Relaxed crystal structures

Sr16Ru15O48 (P-1), relaxed in r2SCAN:
{"group": "P-1", "cell": {"a": 7.85, "b": 7.846, "c": 15.747, "alpha": 89.88, "beta": 90.1, "gamma": 89.65}, "sites": [["Sr", "2i", 0.2609, 0.2411, 0.1261], ["Sr", "2i", 0.2389, 0.7639, 0.8729], ["Sr", "2i", 0.2353, 0.2611, 0.8744], ["Sr", "2i", 0.2589, 0.7389, 0.125], ["Sr", "2i", 0.2687, 0.7291, 0.6157], ["Sr", "2i", 0.2593, 0.74, 0.3845], ["Sr", "2i", 0.2712, 0.264, 0.616], ["Sr", "2i", 0.2625, 0.2676, 0.3842], ["Ru", "1a", 0, 0, 0], ["Ru", "1b", 0, 0, 0.5], ["Ru", "1c", 0, 0.5, 0], ["Ru", "1d", 0.5, 0, 0], ["Ru", "1e", 0.5, 0.5, 0], ["Ru", "1f", 0.5, 0, 0.5], ["Ru", "1g", 0, 0.5, 0.5], ["Ru", "2i", -0.0003, 0.0028, 0.7459], ["Ru", "2i", -0.0002, 0.4975, 0.2517], ["Ru", "2i", 0.4999, 0.5008, 0.7503], ["Ru", "2i", 0.5003, 0.998, 0.2505], ["O", "2i", -0.0211, 0.4711, 0.1256], ["O", "2i", -0.0135, 0.4598, 0.6268], ["O", "2i", 0.0254, 0.0287, 0.1258], ["O", "2i", 0.0306, 0.0449, 0.6235], ["O", "2i", 0.0059, 0.7546, 0.5224], ["O", "2i", 0.0301, 0.7496, 0.0135], ["O", "2i", 0.0356, 0.7513, 0.7331], ["O", "2i", 0.0313, 0.7483, 0.2331], ["O", "2i", 0.238, 0.495, 0.504], ["O", "2i", 0.2485, 0.0046, 0.4817], ["O", "2i", 0.2496, 0.0299, 0.9862], ["O", "2i", 0.2489, 0.0339, 0.2663], ["O", "2i", 0.2508, 0.4689, 0.012], ["O", "2i", 0.2493, 0.4653, 0.2394], ["O", "2i", 0.2494, 0.0313, 0.7658], ["O", "2i", 0.2495, 0.4657, 0.7427], ["O", "2i", 0.4644, 0.7511, 0.2597], ["O", "2i", 0.4688, 0.7494, 0.9862], ["O", "2i", 0.4686, 0.7509, 0.7622], ["O", "2i", 0.4968, 0.7605, 0.4952], ["O", "2i", 0.4646, 0.9838, 0.626], ["O", "2i", 0.4696, 0.9793, 0.1255], ["O", "2i", 0.5114, 0.5118, 0.6342], ["O", "2i", 0.5204, 0.5274, 0.1229]]}

Ba3SrRu2O9 (C2/c), relaxed in r2SCAN:
{"group": "C2/c", "cell": {"a": 5.999, "b": 10.322, "c": 15.073, "beta": 92.1}, "sites": [["Ba", "4e", 0, 0.0071, 0.25], ["Ba", "8f", 0.01, 0.3346, 0.6025], ["Sr", "4a", 0, 0, 0], ["Ru", "8f", 0.0224, 0.3333, 0.1608], ["O", "4e", 0, 0.485, 0.25], ["O", "8f", 0.0492, 0.1759, 0.0995], ["O", "8f", 0.1785, 0.4057, 0.4241], ["O", "8f", 0.222, 0.2613, 0.2638], ["O", "8f", 0.2249, 0.0935, 0.8908]]}

Ba3ThRu2O9 (C2/c), relaxed in r2SCAN:
{"group": "C2/c", "cell": {"a": 5.955, "b": 10.237, "c": 14.935, "beta": 90.45}, "sites": [["Ba", "4e", 0, 0.0001, 0.25], ["Ba", "8f", -0.0002, 0.3335, 0.6081], ["Th", "4a", 0, 0, 0], ["Ru", "8f", 0.0036, 0.3336, 0.1676], ["O", "4e", 0, 0.4911, 0.25], ["O", "8f", 0.0006, 0.176, 0.0925], ["O", "8f", 0.2316, 0.4104, 0.4089], ["O", "8f", 0.2391, 0.2577, 0.2493], ["O", "8f", 0.2578, 0.0878, 0.9082]]}

LiBa3Ru2O9 (Cmcm), relaxed in r2SCAN:
{"group": "Cmcm", "cell": {"a": 5.774, "b": 10.067, "c": 14.117}, "sites": [["Li", "4a", 0, 0, 0], ["Ba", "4c", 0, 0.0129, 0.25], ["Ba", "8f", 0, 0.325, 0.5905], ["Ru", "8f", 0, 0.3452, 0.1514], ["O", "4c", 0, 0.4952, 0.25], ["O", "8f", 0, 0.1854, 0.083], ["O", "8g", 0.2212, 0.2692, 0.25], ["O", "16h", 0.2418, 0.4207, 0.0856]]}
